Relaxed crystal structures

RbLa4Sb3S2 (R3m), relaxed in r2SCAN+rVV10:
{"group": "R3m", "cell": {"a": 4.487, "c": 57.473}, "sites": [["Rb", "3a", 0, 0, 0], ["La", "3a", 0, 0, 0.73], ["La", "3a", 0, 0, 0.4647], ["La", "3a", 0, 0, 0.1989], ["La", "3a", 0, 0, 0.9337], ["Sb", "3a", 0, 0, 0.0975], ["Sb", "3a", 0, 0, 0.8317], ["Sb", "3a", 0, 0, 0.5658], ["S", "3a", 0, 0, 0.372], ["S", "3a", 0, 0, 0.2916]]}

Li6LaSb2As (R3m), relaxed in r2SCAN+rVV10:
{"group": "R3m", "cell": {"a": 4.522, "c": 32.985}, "sites": [["La", "3a", 0, 0, 0], ["Sb", "3a", 0, 0, 0.7268], ["Sb", "3a", 0, 0, 0.5055], ["As", "3a", 0, 0, 0.2806], ["Li", "3a", 0, 0, 0.811], ["Li", "3a", 0, 0, 0.4181], ["Li", "3a", 0, 0, 0.1124], ["Li", "3a", 0, 0, 0.5921], ["Li", "3a", 0, 0, 0.2003], ["Li", "3a", 0, 0, 0.8936]]}

Na2Li4LaSb2As (R3m), relaxed in r2SCAN+rVV10:
{"group": "R3m", "cell": {"a": 4.639, "c": 33.935}, "sites": [["La", "3a", 0, 0, 0], ["Sb", "3a", 0, 0, 0.7237], ["Sb", "3a", 0, 0, 0.5048], ["As", "3a", 0, 0, 0.2824], ["Li", "3a", 0, 0, 0.8107], ["Li", "3a", 0, 0, 0.4129], ["Na", "3a", 0, 0, 0.113], ["Li", "3a", 0, 0, 0.5951], ["Li", "3a", 0, 0, 0.1999], ["Na", "3a", 0, 0, 0.8953]]}

RbAc4Sb3S2 (R3m), relaxed in r2SCAN+rVV10:
{"group": "R3m", "cell": {"a": 4.646, "c": 58.877}, "sites": [["Rb", "3a", 0, 0, 0], ["Ac", "3a", 0, 0, 0.7287], ["Ac", "3a", 0, 0, 0.464], ["Ac", "3a", 0, 0, 0.1991], ["Ac", "3a", 0, 0, 0.9343], ["Sb", "3a", 0, 0, 0.0964], ["Sb", "3a", 0, 0, 0.8314], ["Sb", "3a", 0, 0, 0.5663], ["S", "3a", 0, 0, 0.3705], ["S", "3a", 0, 0, 0.2925]]}

RbLa4Sb2AsTe2 (R3m), relaxed in r2SCAN+rVV10:
{"group": "R3m", "cell": {"a": 4.575, "c": 59.365}, "sites": [["Rb", "3a", 0, 0, 0], ["La", "3a", 0, 0, 0.7392], ["La", "3a", 0, 0, 0.4705], ["La", "3a", 0, 0, 0.1945], ["La", "3a", 0, 0, 0.9259], ["Sb", "3a", 0, 0, 0.1049], ["As", "3a", 0, 0, 0.8324], ["Sb", "3a", 0, 0, 0.56], ["Te", "3a", 0, 0, 0.3751], ["Te", "3a", 0, 0, 0.2901]]}

NaLi5LaSb3 (R3m), relaxed in r2SCAN+rVV10:
{"group": "R3m", "cell": {"a": 4.674, "c": 34.208}, "sites": [["La", "3a", 0, 0, 0], ["Sb", "3a", 0, 0, 0.7223], ["Sb", "3a", 0, 0, 0.4972], ["Sb", "3a", 0, 0, 0.2773], ["Li", "3a", 0, 0, 0.8039], ["Li", "3a", 0, 0, 0.4129], ["Li", "3a", 0, 0, 0.1074], ["Li", "3a", 0, 0, 0.5881], ["Li", "3a", 0, 0, 0.1896], ["Na", "3a", 0, 0, 0.889]]}

RbLi3Sc2Sb2Te2 (R3m), relaxed in r2SCAN+rVV10:
{"group": "R3m", "cell": {"a": 4.377, "c": 45.88}, "sites": [["Rb", "3a", 0, 0, 0], ["Te", "3a", 0, 0, 0.3892], ["Te", "3a", 0, 0, 0.2759], ["Sc", "3a", 0, 0, 0.7566], ["Sc", "3a", 0, 0, 0.9082], ["Sb", "3a", 0, 0, 0.1261], ["Sb", "3a", 0, 0, 0.5388], ["Li", "3a", 0, 0, 0.8325], ["Li", "3a", 0, 0, 0.1882], ["Li", "3a", 0, 0, 0.4767]]}
